Relaxed crystal structures

Y2RuGe (Fm-3m), relaxed in r2SCAN:
{"group": "Fm-3m", "cell": {"a": 6.95}, "sites": [["Y", "8c", 0.25, 0.25, 0.25], ["Ru", "4a", 0, 0, 0], ["Ge", "4b", 0.5, 0.5, 0.5]]}

La2Ru2Ge (Immm), relaxed in r2SCAN:
{"group": "Immm", "cell": {"a": 4.079, "b": 6.016, "c": 8.853}, "sites": [["La", "4i", 0, 0, 0.2968], ["Ru", "4g", 0, 0.2518, 0], ["Ge", "2b", 0, 0.5, 0.5]]}

Li2RuGe (F-43m), relaxed in r2SCAN:
{"group": "F-43m", "cell": {"a": 5.898}, "sites": [["Ge", "4a", 0, 0, 0], ["Ru", "4c", 0.25, 0.25, 0.25], ["Li", "4b", 0.5, 0.5, 0.5], ["Li", "4d", 0.75, 0.75, 0.75]]}

LiRuGe (P4/nmm), relaxed in PBEsol:
{"group": "P4/nmm", "origin": 2, "cell": {"a": 3.855, "c": 6.479}, "sites": [["Li", "2c", 0.25, 0.25, 0.6612], ["Ru", "2a", 0.75, 0.25, 0], ["Ge", "2c", 0.25, 0.25, 0.2404]]}

LiRuGe (Cmcm), relaxed in r2SCAN:
{"group": "Cmcm", "cell": {"a": 4.266, "b": 9.289, "c": 4.354}, "sites": [["Li", "4c", 0, 0.0692, 0.25], ["Ru", "4c", 0, 0.7519, 0.25], ["Ge", "4c", 0, 0.3703, 0.25]]}

LiRuGe (R-3m), relaxed in r2SCAN:
{"group": "R-3m", "cell": {"a": 4.006, "c": 21.668}, "sites": [["Li", "6c", 0, 0, 0.125], ["Ru", "6c", 0, 0, 0.374], ["Ge", "6c", 0, 0, 0.2604]]}

AcRuGe (I41md), relaxed in r2SCAN:
{"group": "I4_1md", "cell": {"a": 4.518, "c": 14.103}, "sites": [["Ac", "4a", 0, 0, 0], ["Ru", "4a", 0, 0, 0.5931], ["Ge", "4a", 0, 0, 0.4206]]}

Ac2RuPtGe2 (Imm2), relaxed in r2SCAN:
{"group": "Imm2", "cell": {"a": 4.513, "b": 4.448, "c": 14.602}, "sites": [["Ac", "2a", 0, 0, 0], ["Ac", "2b", 0, 0.5, 0.2493], ["Ru", "2a", 0, 0, 0.5939], ["Pt", "2b", 0, 0.5, 0.8376], ["Ge", "2a", 0, 0, 0.4244], ["Ge", "2b", 0, 0.5, 0.665]]}

LiScRuGe (F-43m), relaxed in r2SCAN:
{"group": "F-43m", "cell": {"a": 6.196}, "sites": [["Ge", "4a", 0, 0, 0], ["Ru", "4c", 0.25, 0.25, 0.25], ["Sc", "4b", 0.5, 0.5, 0.5], ["Li", "4d", 0.75, 0.75, 0.75]]}

LiMgRuGe (F-43m), relaxed in r2SCAN:
{"group": "F-43m", "cell": {"a": 6.097}, "sites": [["Ge", "4a", 0, 0, 0], ["Ru", "4c", 0.25, 0.25, 0.25], ["Mg", "4b", 0.5, 0.5, 0.5], ["Li", "4d", 0.75, 0.75, 0.75]]}

LiRu2Ge2 (Amm2), relaxed in r2SCAN:
{"group": "Amm2", "cell": {"a": 4.508, "b": 4.234, "c": 7.919}, "sites": [["Li", "2a", 0, 0, 0.069], ["Ru", "2a", 0, 0, 0.7409], ["Ru", "2b", 0.5, 0, 0.294], ["Ge", "2a", 0, 0, 0.4032], ["Ge", "2b", 0.5, 0, 0.6263]]}

Li2RuGe (F-43m), relaxed in PBEsol:
{"group": "F-43m", "cell": {"a": 5.871}, "sites": [["Ge", "4a", 0, 0, 0], ["Ru", "4c", 0.25, 0.25, 0.25], ["Li", "4b", 0.5, 0.5, 0.5], ["Li", "4d", 0.75, 0.75, 0.75]]}
